Relaxed surfaces of CaHg2 (P6/mmm)

Miller indices refer to the conventional cell with roughly a = 5.0 Å, c = 3.6 Å. A slab's termination, or an adsorbate's site, needn't be the most stable one. Unless it was free, the lattice is the bulk crystal's, which may come from another functional.

A (10-12) slab (10 Ca and 20 Hg atoms), relaxed in r2SCAN+rVV10 with the first 14 atoms held:
30
Lattice="4.9138 0 0 0 9.2102 0 0 0 30.7421" pbc="T T F"
Ca 0 2.691 11.847
Hg 0 5.985 12.389
Hg 2.457 4.674 12.931
Ca 2.457 7.969 13.474
Hg 2.457 2.053 14.016
Hg 0 0.742 14.558
Ca 0 4.036 15.1
Hg 0 7.33 15.642
Hg 2.457 6.02 16.184
Ca 2.457 0.104 16.726
Hg 2.457 3.398 17.269
Hg 0 2.087 17.811
Ca 0 5.381 18.353
Hg 0 8.676 18.895
Hg 2.457 8.894 7.706
Hg 0 7.461 8.271
Ca 0 1.464 8.562
Hg 0 4.733 9.249
Hg 2.457 3.361 9.703
Ca 2.457 6.546 10.191
Hg 2.457 0.717 10.786
Hg 0 8.627 11.341
Hg 2.457 7.36 19.407
Ca 2.457 1.51 19.897
Hg 2.457 4.781 20.563
Hg 0 3.483 21.176
Ca 0 6.711 21.678
Hg 0 0.764 22.092
Hg 2.457 8.54 22.427
Ca 2.457 2.8 23.066
